Relaxed structures from a DFT study of Mo on Al's site in GaAl7N8 (Cm)

They can include metastable forms and reference structures, such as a clean host or a free molecule. Learned potentials proposed many of the starting structures, and made any amorphous part.

A periodic cell (Al27Ga4MoN32, charge +3), relaxed in r2SCAN:
64
Lattice="-5.0094 -6.2314 -5.3961 5.0094 -6.2314 5.3961 -5.0098 -6.2314 5.3975" pbc="T T T"
Al -5.045 -7.868 -2.739
Al -2.515 -9.433 -1.76
N -4.385 -9.348 -1.834
N -4.359 -6.23 -1.802
Mo -2.479 -6.231 -1.799
N -6.909 -12.461 0.008
N -6.965 -9.34 0.003
Ga -5.02 -9.347 0.003
N -1.902 -9.349 0.006
N -1.963 -6.23 -0.01
N -1.902 -3.112 0.006
Al -7.54 -10.902 0.816
N -4.401 -10.932 0.919
Al -2.503 -10.917 0.899
N 0.612 -10.875 0.92
N -4.394 -7.759 0.923
N 0.604 -7.822 0.926
N 0.604 -4.638 0.925
N 0.612 -1.585 0.92
Al -2.526 -7.868 0.962
Al -2.526 -4.593 0.962
N -6.913 -14.013 2.712
Al -4.907 -14.038 2.692
N -1.904 -14.018 2.705
N -6.913 -10.91 2.713
Al -4.908 -10.885 2.692
N -1.904 -10.905 2.705
Al -0.036 -10.824 2.657
Al -5.006 -7.779 2.714
N -1.897 -7.791 2.71
Al 0 -7.775 2.71
N -1.897 -4.669 2.711
Al 0 -4.685 2.71
N -4.419 -15.579 3.598
Al -2.511 -15.579 3.602
N -4.412 -12.462 3.561
Al -2.488 -12.461 3.598
N -4.42 -9.344 3.599
Al -2.511 -9.344 3.602
N 0.624 -9.345 3.562
Al 2.494 -9.258 3.636
N -4.384 -6.23 3.564
Al -2.495 -6.23 3.592
N 0.595 -6.23 3.598
Al 2.494 -6.23 3.59
Al -5.005 -15.575 5.395
Ga -4.891 -12.462 5.423
N -1.911 -12.461 5.398
N -1.956 -9.351 5.399
Al -5.006 -9.348 5.395
Ga -0.012 -9.345 5.399
Al 0.012 -6.23 5.393
N 3.049 -6.23 5.389
Ga 4.99 -6.23 5.382
Al -0.036 -12.461 5.491
Al -2.531 -7.789 6.212
Al -2.504 -14.024 6.308
Al -2.504 -10.899 6.308
N 0.616 -10.933 6.319
N 0.608 -7.76 6.315
Al 2.506 -7.775 6.296
N -1.894 -14.014 8.091
N -1.894 -10.909 8.091
Al 0.003 -10.912 8.11

A periodic cell (Al27Ga4MoN32, charge +1, atomic moments summing to 1.8 μB), relaxed in r2SCAN:
64
Lattice="-5.0094 -6.2314 -5.3961 5.0094 -6.2314 5.3961 -5.0098 -6.2314 5.3975" pbc="T T T"
Al -5.03 -7.809 -2.706
Al -2.504 -9.406 -1.789
N -4.387 -9.344 -1.837
N -4.471 -6.23 -1.797
Mo -2.406 -6.231 -1.808
N -6.914 -12.461 0.016
Al -5.002 -12.462 0.004
N -6.961 -9.329 -0.01
Ga -5.015 -9.342 -0.002
N -1.905 -9.34 0.004
N -1.904 -3.121 0.003
N -1.928 -6.231 0.122
Al -7.529 -10.883 0.852
N -4.387 -10.931 0.908
Al -2.497 -10.907 0.897
N 0.608 -10.872 0.922
N -4.403 -7.758 0.928
N 0.618 -7.828 0.931
N 0.618 -4.633 0.932
N 0.608 -1.589 0.922
Al -2.52 -7.829 0.957
Al -2.519 -4.633 0.957
N -6.873 -14.127 2.641
N -6.874 -10.796 2.642
Al -4.958 -14.058 2.679
N -1.918 -14.018 2.699
Al -4.957 -10.866 2.678
N -1.919 -10.904 2.699
Al -0.021 -10.882 2.69
Al -5.006 -7.777 2.712
N -1.894 -7.797 2.724
Al 0.001 -7.788 2.709
N -1.895 -4.663 2.725
Al 0 -4.673 2.709
N -4.411 -15.588 3.603
Al -2.511 -15.572 3.599
N -4.456 -12.462 3.557
Al -2.514 -12.462 3.596
Al -2.511 -9.35 3.599
N -4.411 -9.335 3.603
N 0.623 -9.348 3.559
Al 2.506 -9.283 3.607
N -4.379 -6.229 3.566
Al -2.488 -6.23 3.603
N 0.587 -6.23 3.599
Al 2.49 -6.23 3.595
Al -5.006 -15.575 5.4
Ga -4.963 -12.462 5.442
N -1.92 -12.461 5.395
Al -0.016 -12.461 5.425
N -1.952 -9.362 5.387
Al -5.005 -9.349 5.4
Ga -0.005 -9.349 5.394
N 3.056 -6.229 5.39
Ga 5.003 -6.231 5.393
Al -2.519 -7.808 6.249
Al -2.5 -14.016 6.306
Al -2.499 -10.907 6.306
N 0.608 -10.933 6.325
N 0.624 -7.761 6.304
Al 2.513 -7.784 6.292
N -1.894 -13.996 8.095
N -1.895 -10.926 8.096
Al 0.001 -10.914 8.108

A periodic cell (Al27Ga4MoN32, charge -1), relaxed in r2SCAN:
64
Lattice="-5.0094 -6.2314 -5.3961 5.0094 -6.2314 5.3961 -5.0098 -6.2314 5.3975" pbc="T T T"
Al -4.977 -7.766 -2.682
N -4.405 -9.355 -1.832
Al -2.524 -9.396 -1.805
N -4.411 -6.23 -1.792
Mo -2.039 -6.227 -1.819
N -6.929 -12.461 0.014
Al -5.016 -12.461 0.02
Ga -5.029 -9.351 0.003
N -6.971 -9.317 -0.027
N -1.917 -9.337 0.001
Al -0.008 -9.326 -0.003
Al -4.974 -6.23 -0.013
Ga -0.022 -6.231 0.035
N -1.918 -3.123 0.002
Al -0.008 -3.135 -0.003
N -1.937 -6.231 0.257
Al -7.552 -10.869 0.86
N -4.38 -10.935 0.912
Al -2.496 -10.904 0.904
N 0.585 -10.866 0.905
N -4.422 -7.771 0.94
N 0.628 -7.829 0.936
N 0.627 -4.632 0.936
N 0.584 -1.595 0.906
Al -2.539 -7.816 0.959
Al -2.54 -4.646 0.958
N -6.871 -14.255 2.558
N -6.87 -10.669 2.558
Al -5.021 -14.045 2.686
N -1.894 -14.016 2.692
Al -5.02 -10.88 2.687
N -1.893 -10.906 2.692
Al 0.033 -10.924 2.714
Al -5.024 -7.787 2.715
N -1.909 -7.812 2.738
Al -0.016 -7.792 2.702
N -1.909 -4.65 2.738
Al -0.016 -4.668 2.702
N -4.409 -15.584 3.604
Al -2.515 -15.553 3.591
N -4.407 -12.463 3.555
Al -2.496 -12.461 3.598
Al -2.515 -9.371 3.593
N -4.409 -9.339 3.604
N 0.605 -9.336 3.565
Al 2.486 -9.296 3.591
N -4.386 -6.23 3.561
Al -2.493 -6.231 3.599
N 0.567 -6.23 3.601
Al 2.471 -6.229 3.603
N -1.896 -12.462 5.399
N -1.962 -9.373 5.371
Ga -0.021 -9.341 5.4
N 3.049 -6.23 5.392
Ga 4.996 -6.23 5.393
Al -2.495 -14.01 6.307
Al -2.497 -10.914 6.306
N 0.587 -10.92 6.336
Al -2.544 -7.821 6.256
N 0.629 -7.756 6.307
Al 2.513 -7.787 6.301
N -1.909 -13.978 8.109
N -1.909 -10.943 8.107
Al -0.015 -10.905 8.111

A periodic cell (Al27Ga4MoN32, charge -1, atomic moments summing to 1.6 μB), relaxed in r2SCAN:
64
Lattice="-5.0094 -6.2314 -5.3961 5.0094 -6.2314 5.3961 -5.0098 -6.2314 5.3975" pbc="T T T"
Ga -5.003 -6.241 -5.383
Al -5.066 -7.865 -2.713
Al -7.529 -9.372 -1.796
N -4.389 -9.377 -1.835
Al -2.478 -9.302 -1.8
N -4.887 -6.238 -1.797
Al -2.476 -3.181 -1.8
Mo -2.914 -6.245 -1.705
Ga -5.014 -9.36 0.002
N -1.89 -9.355 0.007
N -6.961 -9.349 -0.004
N -1.89 -3.129 0.007
N -1.86 -6.242 0.116
Al -7.483 -10.924 0.92
N -4.376 -10.949 0.899
Al -2.504 -10.904 0.887
N 0.623 -10.88 0.93
N -4.398 -7.776 0.945
Al -2.491 -7.804 0.913
N 0.622 -7.844 0.937
Al -2.49 -4.679 0.913
N 0.622 -4.64 0.937
N 0.624 -1.602 0.93
N -6.796 -14.092 2.639
N -6.799 -10.854 2.638
N -1.939 -14.08 2.678
Al -4.955 -14.014 2.698
Al -4.958 -10.933 2.698
N -1.942 -10.865 2.677
Al -0.061 -10.847 2.681
Al -5.013 -7.809 2.726
N -1.894 -7.801 2.718
Al 0.004 -7.79 2.705
N -1.894 -4.685 2.718
Al 0.003 -4.695 2.705
N -4.404 -15.596 3.611
N -4.305 -12.473 3.56
Al -2.392 -12.473 3.604
N -4.406 -9.352 3.612
Al -2.521 -9.344 3.601
N 0.621 -9.339 3.562
N -4.385 -6.242 3.569
Al -2.488 -6.243 3.597
N 0.599 -6.242 3.598
Al 2.502 -6.241 3.601
Al -4.997 -15.583 5.4
Ga -4.96 -12.474 5.381
Al -4.996 -9.364 5.401
N -1.952 -9.367 5.393
Ga -0.004 -9.354 5.399
N -1.896 -6.242 5.388
Al 0.009 -6.242 5.397
N 3.067 -6.242 5.402
N -1.947 -12.475 5.467
Al -0.06 -12.474 5.479
Al -2.51 -14.045 6.335
Al -2.51 -10.904 6.334
N 0.612 -10.94 6.341
Al -2.473 -7.79 6.317
N 0.635 -7.766 6.295
Al 2.507 -7.811 6.284
N -1.897 -14.03 8.123
N -1.897 -10.915 8.122
Al -0.004 -10.907 8.121

A periodic cell (Al27Ga4MoN32, charge -1, atomic moments summing to 3.2 μB), relaxed in r2SCAN:
64
Lattice="-5.0094 -6.2314 -5.3961 5.0094 -6.2314 5.3961 -5.0098 -6.2314 5.3975" pbc="T T T"
Al -5.037 -7.812 -2.692
N -4.396 -9.358 -1.838
Al -2.495 -9.328 -1.792
N -4.634 -6.242 -1.779
Al -2.494 -3.154 -1.793
Mo -2.51 -6.248 -1.672
Ga -5.022 -9.35 -0.003
N -1.889 -9.37 0.015
Al 0.009 -9.355 0.009
N -6.967 -9.33 -0.027
N -1.89 -3.113 0.015
Al 0.008 -3.129 0.009
Ga -0.002 -0.009 0.005
Ga 0.033 -6.242 0.053
N -1.867 -6.239 0.31
Al -7.51 -10.901 0.871
N -4.376 -10.947 0.894
Al -2.496 -10.917 0.893
N 0.611 -10.885 0.927
Al -2.523 -7.83 0.927
N 0.628 -7.849 0.943
Al -2.523 -4.651 0.929
N 0.629 -4.635 0.943
N 0.609 -1.598 0.926
N -4.422 -7.773 0.951
N -6.818 -14.204 2.551
N -6.819 -10.744 2.555
Al -4.984 -14.06 2.67
N -1.934 -14.034 2.69
Al -4.985 -10.887 2.672
N -1.934 -10.913 2.691
Al -0.027 -10.904 2.704
Al -5.026 -7.8 2.727
N -1.905 -7.827 2.731
Al -0.01 -7.808 2.71
N -1.905 -4.657 2.733
Al -0.01 -4.677 2.709
N -4.41 -15.595 3.611
Al -2.519 -15.579 3.594
N -4.433 -12.474 3.565
Al -2.497 -12.474 3.609
N -4.41 -9.351 3.611
Al -2.519 -9.369 3.593
N 0.614 -9.358 3.559
N -4.384 -6.242 3.568
Al -2.488 -6.243 3.583
N 0.58 -6.242 3.592
Al 2.485 -6.242 3.601
N -1.945 -12.474 5.43
Al -0.032 -12.474 5.432
N -1.958 -9.386 5.368
Ga -0.013 -9.364 5.393
N -1.904 -6.242 5.385
Al 0 -6.241 5.393
N 3.059 -6.241 5.395
Al -2.498 -14.04 6.332
Al -2.498 -10.908 6.332
N 0.587 -10.941 6.347
Al -2.502 -7.816 6.265
N 0.634 -7.767 6.289
Al 2.513 -7.797 6.289
N -1.909 -14.014 8.127
N -1.91 -10.932 8.127
Al -0.017 -10.915 8.122

A periodic cell (Al27Ga4MoN32, charge -3), relaxed in r2SCAN:
64
Lattice="-5.0094 -6.2314 -5.3961 5.0094 -6.2314 5.3961 -5.0098 -6.2314 5.3975" pbc="T T T"
Al -4.965 -7.794 -2.702
N -4.372 -9.36 -1.855
Al -2.473 -9.225 -1.787
N -4.614 -6.239 -1.806
Al -2.473 -3.25 -1.79
Mo -2.284 -6.243 -1.261
N -6.986 -9.358 -0.043
Ga -5.054 -9.408 -0.034
N -1.874 -9.434 0.014
N -1.875 -3.047 0.013
Al -4.857 -6.239 0.065
N -2.746 -6.237 0.461
N -4.366 -10.968 0.869
Al -7.498 -10.93 0.863
Al -2.488 -10.947 0.899
N 0.632 -10.88 0.893
Al -2.61 -7.966 0.926
N 0.681 -7.82 0.915
N 0.681 -4.658 0.916
Al -2.611 -4.511 0.931
N 0.631 -1.599 0.893
N -4.525 -7.915 0.988
N -6.807 -14.089 2.539
N -6.808 -10.853 2.542
N -1.853 -14.069 2.663
Al -4.969 -13.988 2.683
Al -4.97 -10.953 2.684
N -1.853 -10.872 2.663
Al 0.045 -10.915 2.694
Al -5.063 -7.844 2.736
N -1.882 -7.839 2.683
Al 0.028 -7.802 2.653
Al 0.028 -4.676 2.654
N -1.881 -4.638 2.685
N -4.13 -12.47 3.395
N 0.637 -9.349 3.541
N -4.396 -6.239 3.519
Al -2.49 -6.239 3.494
N -4.399 -15.564 3.608
Al -2.506 -15.566 3.576
Al -2.291 -12.47 3.591
N -4.399 -9.377 3.608
Al -2.506 -9.374 3.575
N 0.58 -6.239 3.572
Al 2.484 -6.239 3.594
Ga -5.03 -12.47 5.196
N -1.907 -6.239 5.306
Al -4.988 -15.542 5.403
N -1.831 -12.47 5.446
Al -4.988 -9.4 5.402
N -1.977 -9.352 5.352
Ga -0.044 -9.301 5.362
Ga -4.99 -6.24 5.38
Al -0.003 -6.239 5.366
N 3.083 -6.24 5.381
Al -2.454 -14.024 6.317
Al -2.454 -10.917 6.317
Al -2.489 -7.78 6.258
Al 2.521 -7.764 6.295
N 0.644 -7.742 6.265
N 0.484 -10.794 6.385
N -1.928 -14.04 8.147
N -1.928 -10.9 8.148
Al -0.054 -10.866 8.133

A periodic cell (Al27Ga4MoN32, charge -3, atomic moments summing to 1.6 μB), relaxed in r2SCAN:
64
Lattice="-5.0094 -6.2314 -5.3961 5.0094 -6.2314 5.3961 -5.0098 -6.2314 5.3975" pbc="T T T"
Al -4.959 -7.806 -2.712
N -4.375 -9.371 -1.841
Al -2.487 -9.331 -1.817
N -4.628 -6.239 -1.833
Al -2.487 -3.147 -1.818
Mo -2.139 -6.239 -1.509
Ga -5.057 -9.41 -0.011
N -1.914 -9.369 0.003
N -6.988 -9.342 -0.047
Al 0 -9.284 0.003
Al 0 -3.195 0.003
N -1.915 -3.109 0.002
Al -4.752 -6.239 0.055
N -2.756 -6.239 0.312
N -4.385 -10.969 0.899
Al -7.525 -10.902 0.856
Al -2.506 -10.923 0.907
N 0.609 -10.864 0.877
N 0.676 -7.809 0.932
N 0.676 -4.669 0.932
N 0.609 -1.614 0.877
N -4.51 -7.922 1.001
Al -2.612 -7.893 0.969
Al -2.612 -4.584 0.97
N -6.842 -14.187 2.532
N -6.842 -10.754 2.532
N -1.835 -14.095 2.649
N -1.835 -10.846 2.65
Al -4.99 -13.966 2.736
Al -4.991 -10.976 2.736
Al 0.051 -10.904 2.684
Al -5.054 -7.841 2.741
N -1.887 -7.822 2.712
Al 0.018 -7.793 2.668
N -1.887 -4.656 2.712
Al 0.019 -4.686 2.669
N -4.039 -12.471 3.394
N -4.393 -6.239 3.533
Al -2.492 -6.239 3.545
N -4.405 -15.566 3.618
Al -2.514 -15.561 3.578
Al -2.21 -12.47 3.585
N -4.406 -9.375 3.618
Al -2.514 -9.379 3.578
N 0.635 -9.339 3.555
N 0.575 -6.239 3.597
Al 2.474 -6.239 3.606
Ga -5.002 -12.471 5.164
N -1.979 -9.367 5.349
N -1.788 -12.471 5.446
Ga -0.047 -9.299 5.385
Ga -5.007 -6.239 5.388
N -1.918 -6.239 5.352
Al -0.008 -6.239 5.398
N 3.063 -6.239 5.393
Al -2.45 -14.003 6.303
Al -2.45 -10.939 6.303
Al -2.516 -7.808 6.253
Al 2.504 -7.787 6.302
N 0.624 -7.74 6.295
N 0.5 -10.787 6.397
N -1.921 -14.007 8.14
N -1.921 -10.934 8.141
Al -0.044 -10.869 8.137

A periodic cell (Al27Ga4MoN32, charge -2, atomic moments summing to 3.8 μB), relaxed in r2SCAN:
64
Lattice="-5.0094 -6.2314 -5.3961 5.0094 -6.2314 5.3961 -5.0098 -6.2314 5.3975" pbc="T T T"
Al -5.036 -7.821 -2.706
Mo -2.742 -6.239 -1.86
Al -7.512 -9.369 -1.805
N -4.392 -9.372 -1.848
Al -2.483 -9.314 -1.802
N -4.899 -6.239 -1.777
Al -2.483 -3.165 -1.802
Ga -5.017 -9.356 -0.007
N -1.885 -9.358 0.001
N -6.961 -9.35 -0.017
N -1.886 -3.121 0.001
N -1.828 -6.239 0.193
Al -7.504 -10.938 0.926
N -4.359 -10.948 0.88
Al -2.487 -10.902 0.884
N 0.605 -10.868 0.908
N -4.411 -7.771 0.944
Al -2.503 -7.792 0.88
N 0.634 -7.847 0.931
Al -2.504 -4.687 0.88
N 0.634 -4.631 0.931
N 0.605 -1.61 0.908
N -6.734 -14.222 2.578
N -6.735 -10.719 2.578
N -1.933 -14.076 2.668
Al -4.925 -14.036 2.685
Al -4.925 -10.904 2.685
N -1.933 -10.864 2.668
Al -0.027 -10.888 2.691
Al -5.014 -7.805 2.72
N -1.898 -7.806 2.702
Al -0.006 -7.794 2.69
N -1.898 -4.673 2.702
Al -0.006 -4.685 2.69
N 0.617 -9.338 3.549
N -4.382 -15.604 3.611
N -4.309 -12.47 3.552
Al -2.37 -12.47 3.601
N -4.382 -9.337 3.611
Al -2.503 -9.341 3.592
N -4.378 -6.24 3.562
Al -2.48 -6.24 3.574
N 0.597 -6.24 3.58
Al 2.5 -6.239 3.595
Al -4.996 -15.575 5.39
Ga -4.961 -12.47 5.389
Al -0.05 -12.47 5.444
Al -4.997 -9.365 5.39
N -1.952 -9.359 5.38
Ga -0.008 -9.353 5.39
Ga -4.999 -6.238 5.404
N -1.884 -6.239 5.364
Al 0.014 -6.239 5.382
N 3.071 -6.239 5.393
N -1.956 -12.47 5.471
Al -2.499 -14.048 6.331
Al -2.5 -10.893 6.332
N 0.597 -10.938 6.341
Al -2.495 -7.771 6.323
N 0.651 -7.761 6.277
Al 2.522 -7.807 6.28
N -1.898 -14.014 8.126
N -1.898 -10.927 8.126
Al -0.005 -10.906 8.117

A periodic cell (Al27Ga4MoN32, atomic moments summing to 0.9 μB), relaxed in r2SCAN:
64
Lattice="-5.0094 -6.2314 -5.3961 5.0094 -6.2314 5.3961 -5.0098 -6.2314 5.3975" pbc="T T T"
Al -4.997 -7.778 -2.686
Al -2.514 -9.385 -1.809
N -4.395 -9.347 -1.836
N -4.435 -6.23 -1.789
Mo -2.198 -6.234 -1.737
N -6.921 -12.461 0.01
Al -5.008 -12.462 0.004
N -6.964 -9.324 -0.02
Ga -5.02 -9.345 -0.003
N -1.912 -9.332 -0.003
Al -0.003 -9.339 0.001
Al -5.005 -6.23 -0.001
N -1.912 -3.127 -0.003
Al -0.003 -3.121 0.001
Ga 0.039 -6.23 0.062
N -1.917 -6.229 0.22
Al -7.543 -10.878 0.855
N -4.379 -10.934 0.905
Al -2.493 -10.905 0.894
N 0.592 -10.871 0.913
N -4.415 -7.762 0.936
N 0.626 -7.833 0.937
N 0.627 -4.627 0.937
N 0.592 -1.59 0.913
Al -2.535 -7.831 0.965
Al -2.535 -4.628 0.965
N -6.871 -14.181 2.582
N -6.872 -10.742 2.583
Al -4.997 -14.068 2.672
N -1.912 -14.014 2.692
Al -4.998 -10.856 2.672
N -1.911 -10.909 2.693
Al 0.013 -10.913 2.709
Al -5.017 -7.78 2.715
N -1.901 -7.806 2.732
Al -0.006 -7.796 2.709
N -1.901 -4.654 2.732
Al -0.006 -4.665 2.709
N -4.41 -15.587 3.605
Al -2.512 -15.56 3.595
N -4.48 -12.462 3.554
Al -2.519 -12.461 3.591
Al -2.512 -9.363 3.595
N -4.41 -9.337 3.605
N 0.614 -9.345 3.56
Al 2.496 -9.306 3.587
N -4.38 -6.23 3.562
Al -2.489 -6.23 3.601
N 0.578 -6.23 3.594
Al 2.482 -6.23 3.595
N -1.921 -12.461 5.392
N -1.955 -9.367 5.376
Ga -0.011 -9.347 5.393
N 3.052 -6.23 5.386
Ga 4.999 -6.23 5.391
Al -2.534 -7.813 6.25
Al -2.493 -14.017 6.307
Al -2.493 -10.906 6.308
N 0.594 -10.929 6.333
N 0.631 -7.758 6.301
Al 2.516 -7.786 6.29
N -1.901 -13.991 8.102
N -1.901 -10.932 8.103
Al -0.008 -10.912 8.111

A periodic cell (Al27Ga4MoN32, atomic moments summing to 2.5 μB), relaxed in r2SCAN:
64
Lattice="-5.0094 -6.2314 -5.3961 5.0094 -6.2314 5.3961 -5.0098 -6.2314 5.3975" pbc="T T T"
Al -5.025 -7.794 -2.699
Al -2.488 -9.378 -1.806
N -4.38 -9.337 -1.839
N -4.529 -6.23 -1.77
Mo -2.425 -6.23 -1.791
N -6.967 -9.327 -0.016
Ga -5.02 -9.341 -0.006
N -1.903 -9.336 0.001
Ga 0.015 -6.23 0.047
N -1.903 -3.124 0.002
N -1.937 -6.23 0.221
Al -7.523 -10.901 0.868
N -4.375 -10.933 0.895
Al -2.493 -10.903 0.89
N 0.602 -10.87 0.919
N -4.41 -7.762 0.938
N 0.618 -7.829 0.933
N 0.618 -4.632 0.933
N 0.602 -1.591 0.919
Al -2.521 -7.823 0.967
Al -2.521 -4.637 0.967
N -6.837 -14.167 2.582
N -6.837 -10.756 2.582
Al -4.968 -14.053 2.667
N -1.921 -14.019 2.692
Al -4.968 -10.87 2.667
N -1.921 -10.904 2.692
Al -0.016 -10.898 2.697
Al -5.01 -7.782 2.716
N -1.892 -7.812 2.738
Al 0.003 -7.796 2.709
Al 0.002 -4.664 2.709
N -1.892 -4.649 2.738
N -4.409 -15.586 3.604
Al -2.513 -15.566 3.6
N -4.448 -12.462 3.56
Al -2.508 -12.461 3.598
Al -2.513 -9.357 3.6
N 0.63 -9.354 3.557
N -4.409 -9.338 3.604
Al 2.521 -9.313 3.591
N -4.376 -6.23 3.563
Al -2.48 -6.23 3.594
N 0.59 -6.23 3.591
Al 2.491 -6.23 3.595
Al -5.006 -15.571 5.4
N -1.932 -12.461 5.407
Al -0.026 -12.462 5.432
Al -5.006 -9.352 5.399
N -1.957 -9.364 5.38
Ga -0.01 -9.351 5.391
N -1.896 -6.23 5.389
Al 0.008 -6.23 5.391
N 3.061 -6.23 5.388
Ga 5.008 -6.23 5.395
Al -2.503 -14.02 6.31
Al -2.503 -10.902 6.31
N 0.6 -10.93 6.334
Al -2.514 -7.79 6.264
N 0.634 -7.759 6.291
Al 2.516 -7.788 6.286
N -1.894 -13.993 8.1
N -1.895 -10.93 8.1
Al -0.001 -10.909 8.112

A periodic cell (Al27Ga4MoN32, charge +2, atomic moments summing to 0.9 μB), relaxed in r2SCAN:
64
Lattice="-5.0094 -6.2314 -5.3961 5.0094 -6.2314 5.3961 -5.0098 -6.2314 5.3975" pbc="T T T"
Al -5.03 -7.834 -2.714
Al -2.504 -9.407 -1.783
N -4.382 -9.346 -1.836
N -4.406 -6.23 -1.788
Mo -2.437 -6.23 -1.776
N -6.914 -12.462 0.005
N -6.965 -9.336 -0.003
Ga -5.017 -9.347 0
N -1.903 -9.344 0
N -1.903 -3.116 0
N -1.976 -6.23 0.065
Al -7.537 -10.897 0.836
N -4.391 -10.932 0.913
Al -2.498 -10.912 0.897
N 0.607 -10.874 0.923
N -4.401 -7.76 0.928
N 0.606 -7.822 0.926
N 0.606 -4.639 0.926
N 0.606 -1.586 0.923
Al -2.527 -7.857 0.961
Al -2.527 -4.603 0.961
N -6.884 -14.048 2.66
Al -4.934 -14.047 2.685
N -1.907 -14.017 2.703
N -6.883 -10.875 2.66
Al -4.934 -10.876 2.685
N -1.907 -10.905 2.703
Al -0.021 -10.858 2.683
Al -5.008 -7.78 2.714
N -1.897 -7.795 2.715
Al 0 -7.782 2.71
N -1.897 -4.664 2.715
Al 0 -4.677 2.71
N -4.414 -15.583 3.602
Al -2.511 -15.575 3.6
N -4.432 -12.462 3.562
Al -2.499 -12.461 3.597
N -4.414 -9.34 3.602
Al -2.51 -9.348 3.6
N 0.627 -9.345 3.56
Al 2.505 -9.285 3.614
N -4.383 -6.23 3.564
Al -2.493 -6.23 3.595
N 0.591 -6.23 3.597
Al 2.491 -6.23 3.592
Al -5.007 -15.577 5.398
Ga -4.928 -12.462 5.428
N -1.915 -12.462 5.398
N -1.956 -9.355 5.393
Al -5.006 -9.347 5.398
Ga -0.008 -9.345 5.396
Al 0.008 -6.23 5.395
N 3.052 -6.23 5.389
Ga 4.996 -6.23 5.388
Al -0.027 -12.462 5.46
Al -2.528 -7.795 6.232
Al -2.502 -14.022 6.307
Al -2.502 -10.902 6.306
N 0.608 -10.931 6.324
N 0.618 -7.76 6.309
Al 2.511 -7.779 6.293
N -1.896 -14.01 8.093
N -1.896 -10.913 8.093
Al 0.001 -10.912 8.11

A periodic cell (Al27Ga4MoN32, charge +3), relaxed in r2SCAN:
64
Lattice="-5.0094 -6.2314 -5.3961 5.0094 -6.2314 5.3961 -5.0098 -6.2314 5.3975" pbc="T T T"
Al -5.019 -7.789 -2.691
Al -2.485 -9.362 -1.809
N -4.389 -9.344 -1.843
N -4.416 -6.231 -1.799
Al -2.539 -6.307 -1.747
N -6.918 -12.459 0.005
N -1.965 -12.458 0.002
N -6.973 -9.351 0.006
N -1.908 -9.351 0.006
Ga -4.894 -9.32 -0.017
N -1.953 -6.229 0.009
Ga -0.004 -6.218 0.004
N -1.899 -3.115 0.014
Al 0.005 -3.133 0.008
Mo -7.477 -10.903 0.912
N -4.427 -10.932 0.92
Al -2.502 -10.901 0.909
N 0.676 -10.878 0.922
N -4.398 -7.754 0.924
Al -2.496 -7.789 0.914
N 0.613 -7.823 0.924
Al -2.509 -4.669 0.901
N 0.616 -4.645 0.925
N 0.61 -1.586 0.925
N -6.908 -14.017 2.704
Al -5.008 -14.012 2.699
N -1.901 -14.018 2.707
N -6.91 -10.903 2.703
Al -4.908 -10.904 2.726
N -1.903 -10.9 2.696
Al -5.009 -7.793 2.699
N -1.898 -7.798 2.704
Al -0.005 -7.791 2.704
N -1.898 -4.668 2.706
Al 0.005 -4.674 2.695
Al -0.033 -10.902 2.791
Al -2.54 -15.571 3.506
Al -2.511 -6.238 3.508
N -4.419 -15.579 3.598
N -4.39 -12.465 3.564
Al -2.492 -12.466 3.602
N -4.423 -9.344 3.601
Al -2.514 -9.341 3.597
N 0.628 -9.346 3.56
N -4.386 -6.229 3.559
N 0.589 -6.233 3.594
Al 2.496 -6.212 3.583
Al 2.497 -9.268 3.655
Ga -5.061 -6.326 5.34
Al -5.042 -15.506 5.357
N -1.899 -12.462 5.394
Al 0.003 -12.453 5.41
Ga -0.006 -9.353 5.408
N -1.953 -9.348 5.388
Al 0.103 -6.25 5.386
Al -2.528 -13.933 6.34
Al -2.505 -10.907 6.299
N 0.614 -10.933 6.321
Al -2.527 -7.867 6.34
N 0.611 -7.761 6.32
Al 2.506 -7.796 6.313
N -1.898 -14.012 8.101
N -1.901 -10.907 8.091
Al -0.011 -10.905 8.088

A periodic cell (Al27Ga4MoN32, charge +1, atomic moments summing to 1.8 μB), relaxed in r2SCAN:
64
Lattice="-5.0094 -6.2314 -5.3961 5.0094 -6.2314 5.3961 -5.0098 -6.2314 5.3975" pbc="T T T"
Al -5.01 -7.786 -2.698
N -4.375 -9.344 -1.853
Al -2.481 -9.352 -1.809
Al -2.535 -6.267 -1.751
N -4.425 -6.231 -1.794
N -6.943 -9.236 -0.064
N -1.975 -12.455 -0.003
N -1.919 -9.354 0.001
Ga -4.969 -9.299 -0.032
Al -0.009 -9.33 -0.009
N -1.955 -6.236 0.023
Ga -0.007 -6.228 0.005
N -1.899 -3.108 0.026
Al 0.004 -3.116 0.009
Mo -7.363 -10.912 0.908
N -4.489 -10.935 0.922
Al -2.534 -10.901 0.903
N 0.593 -10.871 0.921
Al -2.498 -7.798 0.911
N 0.607 -7.819 0.922
N -4.39 -7.749 0.928
Al -2.502 -4.668 0.911
N 0.609 -4.642 0.923
N 0.607 -1.585 0.922
N -6.913 -14.008 2.701
Al -5.01 -14.012 2.702
N -1.894 -14.01 2.694
N -1.916 -10.9 2.691
Al -0.013 -10.901 2.72
Al -5.01 -7.792 2.702
N -1.894 -7.809 2.692
Al 0 -7.795 2.699
N -1.903 -4.67 2.714
Al 0.001 -4.671 2.699
N -6.877 -10.908 2.84
Al -4.96 -10.905 2.756
Al -2.537 -15.555 3.537
Al -2.509 -6.256 3.54
N -4.429 -15.576 3.593
N -4.375 -12.472 3.57
Al -2.482 -12.463 3.601
N -4.409 -9.337 3.607
Al -2.507 -9.345 3.598
N 0.619 -9.347 3.565
Al 2.5 -9.308 3.649
N -4.394 -6.232 3.557
N 0.602 -6.233 3.58
Al 2.503 -6.223 3.583
N -1.869 -6.347 5.333
Al 0.004 -12.452 5.409
N -1.899 -12.446 5.4
N -1.953 -9.365 5.394
Ga -0.006 -9.355 5.405
Al 0.055 -6.277 5.37
Ga 4.991 -6.244 5.384
Al -2.524 -13.958 6.314
Al -2.51 -10.908 6.304
N 0.619 -10.934 6.324
Al -2.522 -7.845 6.312
N 0.622 -7.769 6.325
Al 2.512 -7.787 6.308
N -1.902 -14.022 8.098
N -1.898 -10.908 8.093
Al -0.003 -10.906 8.095
